Relaxed structures from a DFT study of In on Al's site in Al7BN8 (Cm)

They can include metastable forms and reference structures, such as a clean host or a free molecule. Learned potentials proposed many of the starting structures, and made any amorphous part.

A periodic cell (Al41B6InN48, charge +2), relaxed in r2SCAN:
96
Lattice="9.7657 0 0.0055 4.8829 -9.1373 0.0027 -0.0177 0 -10.5579" pbc="T T T"
Al 4.812 -6.111 -10.488
Al 4.836 -3.079 -10.533
N 7.985 -3.061 -10.545
Al 9.856 -3.033 -10.519
N 3.133 -0.021 -10.507
Al 12.154 -7.649 -9.883
N 10.228 -7.577 -9.704
Al 8.096 -7.542 -9.737
Al 7.341 -4.554 -9.653
Al 7.32 -1.6 -9.653
Al 2.444 -4.59 -9.623
N 5.44 -4.606 -9.606
N 10.352 -4.565 -9.611
N 5.453 -1.586 -9.614
Al 2.464 -1.48 -9.601
N 10.346 -1.488 -9.595
N 4.654 -7.748 -9.459
N 13.172 -7.895 -8.389
N 8.038 -7.27 -7.958
Al 9.801 -4.519 -7.862
In 5.837 -7.727 -7.811
Al 9.903 -7.514 -7.827
Al 4.958 -4.553 -7.818
N 7.921 -4.309 -7.814
N 7.896 -1.703 -7.808
Al 9.781 -1.627 -7.841
Al 5.01 -1.482 -7.829
N 3.024 -4.69 -7.739
N 3.081 -1.433 -7.707
N 10.518 -9.046 -7.052
Al 7.525 -0.002 -7.134
N 10.654 -6.003 -6.971
N 10.436 -3.083 -6.958
N 5.694 -3.014 -6.995
B 7.343 -3.01 -7.022
N 5.639 -5.927 -6.865
Al 7.473 -5.836 -6.915
Al 2.498 -3.067 -6.923
B 12.12 -5.678 -6.768
N 0.952 -0.354 -6.796
B 2.416 -0.546 -6.658
N 12.736 -6.021 -5.407
N 7.863 -3.042 -5.398
N 3.037 -0.084 -5.361
N 12.903 -9.103 -5.338
Al 4.952 -0.002 -5.31
Al 4.888 -6.065 -5.23
N 8.047 -6.072 -5.206
Al 9.898 -6.069 -5.2
N 3.134 -3.038 -5.213
Al 5.019 -3.047 -5.235
Al 9.754 -3.043 -5.244
Al 0.095 -0.032 -5.16
N 5.501 -7.594 -4.354
Al 7.383 -7.588 -4.365
N 10.377 -7.639 -4.382
Al 12.249 -7.637 -4.403
N 5.503 -1.494 -4.371
Al 7.374 -1.481 -4.417
N 5.483 -4.582 -4.296
Al 7.361 -4.579 -4.333
Al 2.494 -4.489 -4.29
N 10.393 -4.524 -4.334
Al 2.488 -1.597 -4.256
N 10.376 -1.566 -4.279
N 12.798 -7.713 -2.583
Al 4.939 -7.624 -2.561
Al 9.811 -7.616 -2.61
Al 9.803 -4.554 -2.586
Al 4.931 -1.561 -2.598
N 7.893 -1.409 -2.574
N 7.897 -7.508 -2.519
N 7.891 -4.69 -2.518
Al 4.953 -4.564 -2.523
N 3.039 -4.405 -2.487
N 3.019 -1.654 -2.454
Al 9.81 -1.517 -2.531
N 10.412 -6.086 -1.799
Al 12.24 -6.072 -1.786
B 7.277 -0.1 -1.789
N 5.66 -0.019 -1.807
Al 7.348 -9.13 -1.663
B 7.331 -6.079 -1.709
B 2.438 -3.042 -1.679
N 5.524 -3.041 -1.682
Al 7.36 -3.045 -1.712
N 10.569 -3.048 -1.698
N 5.502 -9.129 -1.648
N 5.672 -6.121 -1.649
N 7.708 -0.106 -0.271
N 7.908 -6.04 -0.203
Al 9.849 -5.971 -0.095
N 2.96 -3.038 -0.06
N 12.74 -6.049 -0.035
Al 5.061 -0.097 -0.046
Al 9.586 -0.102 -0.003

A periodic cell (Al41B6InN48, charge -2), relaxed in r2SCAN:
96
Lattice="9.7657 0 0.0055 4.8829 -9.1373 0.0027 -0.0177 0 -10.5579" pbc="T T T"
Al 5.036 -0.01 -10.551
N 12.897 -6.13 -10.51
Al 4.89 -3.031 -10.541
N 8.012 -3.009 -10.517
Al 9.887 -3.041 -10.515
N 3.162 -0.025 -10.544
Al 9.712 -0.002 -10.539
N 5.624 -7.62 -9.849
Al 7.448 -7.643 -9.66
N 10.351 -7.592 -9.653
Al 12.261 -7.678 -9.583
Al 2.492 -4.62 -9.629
N 10.374 -4.594 -9.626
N 5.484 -4.542 -9.634
Al 7.371 -4.518 -9.637
Al 2.503 -1.494 -9.627
N 5.526 -1.541 -9.637
Al 7.438 -1.451 -9.579
N 10.396 -1.507 -9.632
In 4.804 -7.762 -7.922
Al 9.787 -4.523 -7.852
Al 4.997 -1.524 -7.856
Al 9.752 -1.495 -7.859
N 7.943 -7.758 -7.789
Al 9.89 -7.607 -7.842
N 3.006 -4.623 -7.792
Al 4.924 -4.582 -7.845
N 7.894 -4.498 -7.801
N 3.093 -1.413 -7.797
N 12.488 -7.247 -7.702
N 7.855 -1.842 -7.712
Al 12.308 -9.133 -7.141
Al 7.376 -6.128 -6.974
N 10.478 -6.005 -6.965
B 12.106 -5.994 -6.971
N 5.674 -3.075 -6.995
B 7.314 -3.109 -6.989
Al 2.475 -3.008 -6.978
N 10.399 -3.028 -6.993
B 2.507 -0.06 -6.965
N 5.555 -0.01 -6.995
N 5.55 -6.033 -6.941
N 0.974 -0.174 -6.892
N 12.724 -6.039 -5.351
N 7.857 -3.093 -5.369
N 3.04 -0.01 -5.35
N 12.915 -9.134 -5.324
Al 4.86 -6.082 -5.262
Al 4.994 -3.051 -5.256
Al 9.754 -3.049 -5.276
Al 4.92 -0.002 -5.282
N 7.993 -6.099 -5.224
Al 9.857 -6.072 -5.225
N 3.117 -3.038 -5.241
Al 0.141 -0.026 -5.24
N 5.501 -7.596 -4.358
Al 7.382 -7.599 -4.355
N 10.389 -7.628 -4.364
Al 12.271 -7.638 -4.417
N 5.512 -1.508 -4.365
Al 7.392 -1.497 -4.423
N 5.483 -4.584 -4.335
Al 7.361 -4.608 -4.34
Al 2.484 -4.522 -4.335
N 10.371 -4.532 -4.327
Al 2.5 -1.551 -4.349
N 10.386 -1.568 -4.327
N 12.813 -7.728 -2.577
Al 4.963 -7.633 -2.58
Al 9.847 -7.603 -2.587
Al 9.843 -4.574 -2.556
Al 4.955 -4.544 -2.568
Al 4.965 -1.534 -2.591
Al 9.837 -1.522 -2.567
N 7.925 -1.414 -2.581
N 7.93 -7.491 -2.51
N 7.929 -4.686 -2.501
N 3.043 -4.44 -2.492
N 3.05 -1.658 -2.511
N 5.716 -6.073 -1.763
N 5.698 0 -1.776
B 7.348 -0.003 -1.78
B 7.356 -6.074 -1.709
N 10.442 -6.094 -1.717
Al 12.284 -6.118 -1.688
B 2.47 -3.053 -1.696
N 5.554 -3.036 -1.707
Al 7.396 -3.02 -1.69
N 10.596 -3.049 -1.712
N 0.663 -0.016 -1.727
Al 2.502 -0.006 -1.69
N 12.726 -9.136 -0.292
N 7.902 -6.06 -0.136
N 3.003 -3.056 -0.112
Al 5.03 -6.077 -0.01
Al 9.79 -6.087 0.004

A periodic cell (Al41B6InN48, charge -1, atomic moments summing to 0.5 μB), relaxed in r2SCAN:
96
Lattice="9.7657 0 0.0055 4.8829 -9.1373 0.0027 -0.0177 0 -10.5579" pbc="T T T"
N 12.894 -6.104 -10.526
Al 4.878 -3.037 -10.546
N 8.014 -3.034 -10.529
Al 9.891 -3.046 -10.521
N 3.148 -0.022 -10.544
Al 5.014 -0.011 -10.546
N 5.597 -7.623 -9.836
Al 7.432 -7.642 -9.666
N 10.335 -7.588 -9.654
Al 12.219 -7.601 -9.638
Al 2.489 -4.606 -9.637
N 10.374 -4.596 -9.629
N 5.484 -4.541 -9.634
Al 7.369 -4.531 -9.64
Al 2.496 -1.494 -9.632
N 5.512 -1.545 -9.636
Al 7.4 -1.526 -9.621
N 10.385 -1.504 -9.631
In 4.854 -7.716 -7.885
Al 9.802 -4.537 -7.855
Al 4.977 -1.518 -7.856
Al 9.789 -1.517 -7.853
N 7.926 -7.75 -7.794
Al 9.859 -7.615 -7.846
N 12.514 -7.344 -7.758
N 3.013 -4.66 -7.799
Al 4.933 -4.565 -7.848
N 7.904 -4.464 -7.804
N 7.875 -1.752 -7.757
N 3.079 -1.417 -7.799
Al 7.39 -6.103 -6.973
N 10.504 -6.036 -6.981
B 12.126 -6.043 -6.992
N 5.687 -3.05 -7.003
B 7.317 -3.07 -6.998
Al 2.482 -3.03 -6.981
N 10.408 -3.043 -6.994
B 2.501 -0.064 -6.959
N 5.539 -0.007 -6.99
Al 7.391 -0.001 -7.049
N 5.566 -5.999 -6.929
N 0.956 -0.174 -6.893
N 12.729 -6.068 -5.374
N 7.86 -3.067 -5.384
N 3.029 -0.012 -5.358
Al 4.867 -6.076 -5.254
Al 9.759 -3.051 -5.276
Al 5.004 -3.044 -5.255
Al 4.908 -0.003 -5.27
N 8.031 0.001 -5.29
N 8.008 -6.096 -5.231
Al 9.873 -6.081 -5.231
N 3.126 -3.044 -5.25
Al 0.144 -0.029 -5.226
N 5.501 -7.593 -4.358
Al 7.384 -7.593 -4.359
N 10.392 -7.634 -4.355
Al 12.271 -7.642 -4.384
Al 7.369 -4.602 -4.353
Al 2.49 -4.531 -4.353
Al 2.501 -1.559 -4.351
N 5.513 -1.503 -4.355
Al 7.39 -1.496 -4.387
N 5.49 -4.578 -4.339
N 10.378 -4.538 -4.339
N 10.385 -1.573 -4.326
Al 4.967 -7.63 -2.578
Al 9.846 -7.603 -2.58
Al 9.845 -4.576 -2.567
Al 4.957 -4.542 -2.574
Al 4.966 -1.534 -2.582
Al 9.841 -1.526 -2.565
N 12.815 -7.736 -2.539
N 7.93 -7.492 -2.513
N 7.931 -4.688 -2.513
N 3.044 -4.439 -2.508
N 3.051 -1.657 -2.513
N 7.927 -1.405 -2.541
N 5.716 -6.072 -1.765
N 10.591 -9.136 -1.749
B 7.351 -6.076 -1.72
N 10.439 -6.092 -1.717
Al 12.279 -6.1 -1.701
B 2.467 -3.051 -1.707
N 10.598 -3.051 -1.717
N 5.553 -3.038 -1.705
Al 7.393 -3.037 -1.698
N 0.664 -0.015 -1.731
Al 2.503 -0.007 -1.698
B 7.344 -0.001 -1.737
N 12.734 -9.134 -0.186
N 7.89 -6.066 -0.137
N 2.996 -3.051 -0.115
Al 5.029 -6.071 -0.016
Al 9.774 -6.08 -0.003
Al 9.755 -0.007 0.003

A periodic cell (Al41B6InN48, charge +1, atomic moments summing to 0.7 μB), relaxed in r2SCAN:
96
Lattice="9.7657 0 0.0055 4.8829 -9.1373 0.0027 -0.0177 0 -10.5579" pbc="T T T"
N 12.904 -6.087 -10.534
Al 4.865 -3.04 -10.54
N 8.013 -3.024 -10.531
Al 9.887 -3.046 -10.521
N 3.137 -0.009 -10.529
Al 5.011 -0.001 -10.542
N 5.56 -7.643 -9.814
Al 7.403 -7.575 -9.804
N 10.386 -7.576 -9.686
Al 12.243 -7.578 -9.682
Al 7.379 -4.515 -9.654
Al 2.489 -4.608 -9.642
N 10.373 -4.597 -9.628
N 5.499 -4.543 -9.629
Al 2.473 -1.483 -9.624
N 5.471 -1.54 -9.616
Al 7.357 -1.544 -9.643
N 10.365 -1.492 -9.61
N 8.075 -7.234 -8.079
Al 9.939 -7.548 -7.895
Al 9.828 -4.558 -7.859
Al 4.957 -4.533 -7.854
Al 9.794 -1.613 -7.851
In 4.981 -7.648 -7.83
N 12.625 -7.477 -7.794
N 3.048 -4.722 -7.801
N 7.926 -4.326 -7.807
N 7.896 -1.609 -7.792
Al 4.949 -1.5 -7.84
N 3.022 -1.45 -7.723
N 10.354 -9.1 -6.998
Al 12.202 -9.132 -6.962
B 12.198 -6.083 -6.984
N 10.593 -6.049 -6.987
Al 7.407 -5.903 -6.952
N 10.423 -3.083 -6.972
N 5.698 -3.006 -7
B 7.328 -3.005 -6.994
N 5.598 -5.935 -6.888
Al 2.487 -3.147 -6.947
N 0.896 -0.234 -6.875
B 2.344 -0.505 -6.714
N 12.747 -6.106 -5.379
N 7.858 -3.045 -5.395
N 2.973 -0.096 -5.378
Al 9.754 -3.073 -5.258
Al 4.88 -0.017 -5.266
N 8 -0.009 -5.255
Al 4.876 -6.069 -5.222
N 8.028 -6.103 -5.245
Al 9.9 -6.099 -5.24
N 3.133 -3.079 -5.233
Al 5.013 -3.049 -5.241
Al 0.093 -0.048 -5.173
N 10.369 -7.657 -4.357
Al 12.253 -7.655 -4.351
N 5.495 -7.606 -4.367
Al 7.369 -7.6 -4.373
Al 7.379 -4.599 -4.351
Al 7.369 -1.503 -4.353
Al 2.494 -4.565 -4.337
N 5.503 -4.577 -4.326
N 10.385 -4.557 -4.341
Al 2.485 -1.636 -4.282
N 10.376 -1.594 -4.313
N 5.493 -1.502 -4.347
Al 4.97 -7.629 -2.576
Al 9.841 -7.609 -2.577
Al 9.848 -4.581 -2.571
Al 4.957 -4.539 -2.564
Al 4.971 -1.538 -2.563
Al 9.83 -1.538 -2.552
N 12.815 -7.748 -2.516
N 7.927 -7.508 -2.537
N 7.932 -4.681 -2.529
N 3.046 -4.442 -2.498
N 3.055 -1.673 -2.484
N 7.921 -1.398 -2.517
N 5.718 -6.077 -1.766
B 7.346 -6.051 -1.75
N 10.442 -6.095 -1.729
Al 12.278 -6.098 -1.702
B 2.46 -3.058 -1.693
N 10.598 -3.056 -1.71
N 5.551 -3.041 -1.69
Al 7.388 -3.041 -1.696
N 0.672 -0.02 -1.741
Al 2.51 -0.016 -1.708
N 5.716 -0.001 -1.737
B 7.34 -0.002 -1.727
N 7.893 -6.028 -0.201
N 2.984 -3.042 -0.085
N 7.872 -0.003 -0.118
Al 5.026 -6.063 -0.018
Al 9.782 -6.073 -0.023
Al 9.768 -0.023 -0.033

A periodic cell (Al41B6InN48), relaxed in r2SCAN:
96
Lattice="9.7657 0 0.0055 4.8829 -9.1373 0.0027 -0.0177 0 -10.5579" pbc="T T T"
Al 4.867 -3.095 -10.552
In 5.004 -0.001 -10.552
Al 4.995 -6.101 -10.543
N 12.895 -6.078 -10.543
Al 9.749 -6.047 -10.549
N 8.013 -3.065 -10.545
Al 9.878 -3.041 -10.541
N 2.915 -0.003 -10.524
N 5.44 -7.638 -9.626
Al 7.314 -7.629 -9.624
Al 12.285 -7.557 -9.623
Al 2.483 -4.599 -9.647
N 5.493 -4.581 -9.635
N 10.375 -4.56 -9.632
Al 7.367 -4.545 -9.644
Al 7.401 -1.586 -9.627
Al 2.432 -1.515 -9.627
N 10.324 -1.503 -9.623
N 10.428 -7.421 -9.541
N 5.545 -1.719 -9.544
Al 4.954 -4.592 -7.859
Al 9.837 -4.549 -7.856
N 7.913 -7.739 -7.797
Al 4.943 -7.604 -7.842
Al 9.834 -7.597 -7.818
N 12.805 -7.488 -7.775
N 3.036 -4.696 -7.803
N 7.92 -4.448 -7.8
N 7.922 -1.656 -7.779
Al 4.952 -1.544 -7.821
Al 9.826 -1.537 -7.839
N 3.031 -1.403 -7.799
N 5.542 -6.096 -6.987
Al 7.379 -6.09 -6.978
N 10.591 -6.066 -6.991
B 12.217 -6.085 -6.983
Al 2.497 -3.053 -6.981
N 5.708 -3.074 -6.994
B 7.335 -3.058 -6.986
N 10.425 -3.045 -6.984
N 0.821 -0.001 -7.016
B 2.448 -0.004 -6.999
N 5.536 -0.002 -7.006
Al 7.378 -0.003 -6.982
N 12.751 -6.086 -5.391
N 7.868 -3.058 -5.394
N 2.983 -0.003 -5.404
Al 4.882 -6.094 -5.275
N 8.018 -6.091 -5.254
Al 9.892 -6.074 -5.254
N 3.135 -3.052 -5.256
Al 5.01 -3.068 -5.257
Al 9.765 -3.048 -5.271
Al 0.129 -0.002 -5.259
Al 4.881 -0.002 -5.287
N 8.017 -0.003 -5.256
N 5.505 -7.592 -4.365
Al 7.382 -7.586 -4.372
N 10.381 -7.628 -4.39
Al 12.262 -7.643 -4.376
Al 7.38 -4.606 -4.36
Al 2.497 -4.537 -4.363
Al 2.499 -1.556 -4.375
N 5.5 -1.513 -4.392
Al 7.38 -1.5 -4.378
N 10.388 -1.549 -4.362
N 5.5 -4.603 -4.348
N 10.383 -4.538 -4.345
Al 4.96 -7.621 -2.593
Al 9.844 -7.587 -2.621
Al 4.961 -4.563 -2.575
Al 9.844 -4.579 -2.572
Al 4.962 -1.555 -2.623
Al 9.844 -1.521 -2.59
N 12.823 -7.727 -2.538
N 7.928 -7.499 -2.522
N 7.927 -4.702 -2.517
N 3.045 -4.442 -2.52
N 3.046 -1.644 -2.526
N 7.942 -1.418 -2.542
N 5.776 -0.001 -1.932
B 7.365 -0.002 -1.778
N 5.716 -6.097 -1.737
B 7.343 -6.096 -1.718
N 10.428 -6.097 -1.712
Al 12.271 -6.095 -1.704
B 2.459 -3.049 -1.721
N 5.545 -3.045 -1.714
Al 7.388 -3.049 -1.707
N 10.599 -3.043 -1.735
N 0.629 -0.002 -1.735
Al 2.461 -0.003 -1.725
N 7.869 -6.102 -0.117
N 2.986 -3.043 -0.12
N 7.841 -0.003 -0.131
Al 9.757 -0.003 -0.001

A periodic cell (Al41B6InN48, charge +2), relaxed in r2SCAN:
96
Lattice="9.7657 0 0.0055 4.8829 -9.1373 0.0027 -0.0177 0 -10.5579" pbc="T T T"
Al 4.896 -9.044 -10.493
Al 5.063 -6.054 -10.527
N 12.951 -6.106 -10.53
N 3.232 -0.247 -10.376
N 12.823 -9.096 -10.146
N 4.479 -1.268 -9.822
N 5.458 -4.416 -9.684
Al 7.48 -7.685 -9.566
N 5.59 -7.602 -9.596
Al 12.214 -4.656 -9.631
N 10.346 -4.607 -9.623
Al 7.35 -4.511 -9.65
N 10.202 -1.529 -9.568
N 10.463 -7.429 -9.548
Al 2.357 -1.633 -9.541
Al 8.123 -1.621 -9.475
Al 12.35 -7.436 -9.425
Al 4.945 -4.536 -7.887
Al 4.745 -1.438 -7.862
Al 4.991 -7.558 -7.811
Al 9.847 -7.586 -7.825
N 3.034 -4.68 -7.812
Al 9.815 -4.564 -7.847
N 7.9 -4.43 -7.813
N 7.939 -7.739 -7.746
N 12.846 -7.418 -7.657
N 7.977 -1.703 -7.668
Al 9.935 -1.531 -7.675
N 2.864 -1.415 -7.698
N 5.664 -2.969 -7.108
N 5.537 -0.007 -7.059
N 5.693 -9.081 -6.957
Al 7.384 -6.069 -6.967
N 10.594 -6.065 -6.991
N 5.552 -6.027 -6.991
B 7.346 -3.041 -7.003
Al 7.38 -0.003 -7.005
B 7.3 -9.132 -6.927
B 12.237 -6.072 -6.941
Al 2.47 -3.106 -6.921
N 10.414 -3.098 -6.933
N 12.759 -6.044 -5.381
N 7.842 -3.092 -5.401
N 2.98 -0.001 -5.385
Al 9.762 -9.132 -5.319
N 12.876 -9.133 -5.269
Al 4.89 -6.068 -5.272
Al 9.872 -6.063 -5.27
Al 4.996 -3.058 -5.319
Al 4.98 -9.112 -5.222
N 8.004 -6.092 -5.234
N 3.129 -3.06 -5.226
Al 9.741 -3.068 -5.234
Al 12.247 -7.601 -4.466
N 5.49 -1.518 -4.45
Al 7.356 -1.531 -4.482
Al 7.38 -7.595 -4.359
N 10.374 -7.616 -4.426
N 5.489 -4.571 -4.358
Al 2.481 -1.556 -4.384
N 10.37 -1.536 -4.363
N 5.505 -7.576 -4.346
Al 7.358 -4.615 -4.349
N 10.371 -4.553 -4.331
Al 2.484 -4.536 -4.337
Al 9.813 -7.563 -2.668
Al 4.918 -1.588 -2.706
N 12.843 -7.787 -2.606
Al 5.02 -7.637 -2.571
Al 4.957 -4.558 -2.586
Al 9.813 -4.612 -2.582
Al 9.871 -1.5 -2.588
N 7.943 -1.374 -2.619
N 7.925 -7.538 -2.479
N 7.902 -4.703 -2.495
N 3.033 -4.475 -2.502
N 3.029 -1.683 -2.533
B 7.302 -0.01 -2.382
N 5.818 -0.011 -2.148
N 10.553 -3.063 -1.79
N 5.714 -6.088 -1.733
B 7.335 -6.099 -1.696
N 10.436 -6.125 -1.713
Al 12.28 -6.134 -1.69
B 2.395 -3.118 -1.741
N 5.52 -3.005 -1.715
Al 7.364 -3.027 -1.71
Al 2.576 -0.081 -1.662
N 0.703 -0.014 -1.64
N 2.786 -3.13 -0.152
N 7.863 -6.121 -0.105
Al 4.656 -3.024 -0.097
In 5.876 -0.015 -0.106
Al 9.759 -6.086 0.003
Al 9.971 -3.119 -0.034
N 8.054 -3.047 -0.009

A periodic cell (Al41B6InN48, charge -2), relaxed in r2SCAN:
96
Lattice="9.7657 0 0.0055 4.8829 -9.1373 0.0027 -0.0177 0 -10.5579" pbc="T T T"
Al 4.99 -6.107 -10.539
Al 9.772 -6.059 -10.544
N 12.893 -6.128 -10.525
Al 4.89 -3.084 -10.547
N 8.01 -3.015 -10.527
Al 9.873 -3.035 -10.536
N 2.954 -0.003 -10.523
Al 9.669 -0.003 -10.51
N 5.472 -7.624 -9.639
Al 7.333 -7.631 -9.621
Al 2.49 -4.625 -9.642
N 5.495 -4.582 -9.639
N 10.377 -4.56 -9.637
Al 7.374 -4.518 -9.639
Al 2.451 -1.514 -9.623
N 10.356 -1.518 -9.635
Al 12.348 -7.701 -9.544
N 10.454 -7.429 -9.545
N 5.57 -1.712 -9.549
Al 7.464 -1.441 -9.547
Al 4.855 -7.663 -7.874
Al 4.938 -4.616 -7.859
Al 9.822 -4.526 -7.857
Al 9.736 -1.479 -7.871
N 7.942 -7.754 -7.794
Al 9.875 -7.588 -7.82
N 3.029 -4.62 -7.805
N 7.914 -4.523 -7.801
Al 4.994 -1.555 -7.822
N 3.061 -1.39 -7.796
N 12.755 -7.267 -7.676
N 7.869 -1.875 -7.68
Al 7.462 -0.002 -7.196
N 5.528 -6.135 -7.001
Al 7.366 -6.133 -6.983
N 10.564 -6.018 -6.982
B 12.219 -6.014 -6.968
N 5.682 -3.123 -6.983
B 7.334 -3.129 -6.97
Al 2.482 -3.009 -6.985
N 10.41 -3.006 -6.998
N 0.862 -0.003 -7.01
B 2.471 -0.003 -7.012
N 5.577 -0.002 -7.03
N 12.75 -6.03 -5.359
N 7.867 -3.112 -5.363
N 3.013 -0.003 -5.398
Al 4.876 -6.101 -5.285
Al 9.877 -6.057 -5.26
Al 4.994 -3.084 -5.263
Al 9.759 -3.04 -5.282
Al 0.125 -0.002 -5.285
Al 4.916 -0.002 -5.321
N 8.021 -0.002 -5.348
N 8.002 -6.099 -5.244
N 3.119 -3.043 -5.246
Al 12.27 -7.637 -4.453
Al 7.388 -1.505 -4.455
N 5.511 -7.6 -4.369
Al 7.385 -7.6 -4.372
N 10.385 -7.617 -4.42
Al 2.502 -1.542 -4.375
N 5.503 -1.524 -4.422
N 10.394 -1.541 -4.365
N 5.491 -4.613 -4.338
Al 7.372 -4.619 -4.336
Al 2.489 -4.523 -4.338
N 10.374 -4.528 -4.335
Al 4.963 -1.556 -2.653
N 12.823 -7.71 -2.624
Al 4.955 -7.63 -2.597
Al 9.846 -7.586 -2.65
Al 4.959 -4.565 -2.566
Al 9.842 -4.576 -2.563
Al 9.839 -1.512 -2.594
N 7.941 -1.434 -2.627
N 7.931 -7.502 -2.524
N 7.925 -4.702 -2.495
N 3.043 -4.442 -2.498
N 3.048 -1.641 -2.528
N 5.759 -0.001 -1.999
B 7.369 -0.003 -1.866
N 5.715 -6.098 -1.736
B 7.351 -6.087 -1.703
N 10.432 -6.104 -1.721
Al 12.28 -6.13 -1.695
B 2.468 -3.057 -1.705
N 5.549 -3.037 -1.723
Al 7.397 -3.014 -1.698
N 10.599 -3.042 -1.733
N 0.625 -0.002 -1.715
Al 2.458 -0.003 -1.709
N 7.809 -0.003 -0.365
N 7.885 -6.091 -0.121
N 3.003 -3.052 -0.123
In 5.079 -0.002 -0.025

A periodic cell (Al41B6InN48, charge -1, atomic moments summing to 0.4 μB), relaxed in r2SCAN:
96
Lattice="9.7657 0 0.0055 4.8829 -9.1373 0.0027 -0.0177 0 -10.5579" pbc="T T T"
Al 4.881 -3.088 -10.552
Al 4.992 -6.103 -10.545
Al 9.763 -6.054 -10.55
N 12.894 -6.103 -10.537
N 8.011 -3.04 -10.54
Al 9.875 -3.039 -10.543
N 2.934 -0.003 -10.526
Al 9.708 -0.003 -10.542
N 5.453 -7.631 -9.636
Al 7.322 -7.63 -9.626
Al 12.319 -7.626 -9.588
Al 2.488 -4.612 -9.647
N 5.495 -4.581 -9.64
N 10.377 -4.56 -9.638
Al 7.372 -4.532 -9.644
Al 2.44 -1.515 -9.629
Al 7.436 -1.517 -9.592
N 10.337 -1.511 -9.632
N 10.444 -7.427 -9.546
N 5.56 -1.714 -9.55
Al 4.903 -7.63 -7.858
Al 4.948 -4.603 -7.862
Al 9.831 -4.539 -7.859
Al 9.785 -1.512 -7.856
N 7.928 -7.748 -7.799
Al 9.855 -7.592 -7.822
N 3.035 -4.654 -7.807
N 7.92 -4.49 -7.804
Al 4.973 -1.55 -7.825
N 3.047 -1.395 -7.802
N 12.781 -7.355 -7.718
N 7.896 -1.787 -7.722
Al 7.424 -0.002 -7.095
N 5.538 -6.114 -6.996
Al 7.375 -6.112 -6.983
B 12.221 -6.052 -6.979
N 10.578 -6.042 -6.989
N 5.696 -3.099 -6.991
B 7.338 -3.092 -6.981
Al 2.492 -3.03 -6.986
N 10.42 -3.027 -6.994
N 0.84 -0.002 -7.015
B 2.463 -0.003 -7.011
N 5.561 -0.002 -7.024
N 12.751 -6.056 -5.377
N 7.868 -3.087 -5.381
N 3.001 -0.003 -5.407
Al 4.88 -6.097 -5.282
N 8.011 -6.095 -5.251
Al 9.886 -6.066 -5.26
Al 5.003 -3.076 -5.263
N 3.128 -3.047 -5.254
Al 9.763 -3.044 -5.279
Al 0.127 -0.002 -5.275
Al 4.902 -0.002 -5.309
N 8.019 -0.003 -5.31
N 5.51 -7.596 -4.371
Al 7.386 -7.594 -4.376
N 10.385 -7.623 -4.409
Al 12.267 -7.64 -4.419
Al 7.377 -4.613 -4.35
Al 2.494 -4.53 -4.353
Al 2.503 -1.548 -4.379
N 5.503 -1.519 -4.412
Al 7.385 -1.503 -4.422
N 10.393 -1.545 -4.368
N 5.497 -4.608 -4.346
N 10.38 -4.533 -4.343
N 12.824 -7.719 -2.587
Al 4.959 -7.625 -2.599
Al 9.846 -7.587 -2.64
Al 4.961 -4.563 -2.574
Al 9.843 -4.578 -2.571
Al 4.963 -1.554 -2.642
Al 9.842 -1.517 -2.596
N 7.942 -1.425 -2.59
N 7.931 -7.501 -2.527
N 7.926 -4.703 -2.507
N 3.044 -4.44 -2.51
N 3.048 -1.642 -2.531
N 5.769 -0.001 -1.969
B 7.369 -0.003 -1.826
N 5.716 -6.097 -1.74
B 7.348 -6.089 -1.712
N 10.431 -6.101 -1.72
Al 12.276 -6.113 -1.704
B 2.465 -3.055 -1.715
N 5.548 -3.04 -1.723
Al 7.393 -3.031 -1.707
N 10.599 -3.043 -1.737
N 0.629 -0.002 -1.729
Al 2.461 -0.003 -1.721
N 7.828 -0.003 -0.265
N 7.878 -6.097 -0.123
N 2.996 -3.047 -0.125
In 5.049 -0.002 -0.013
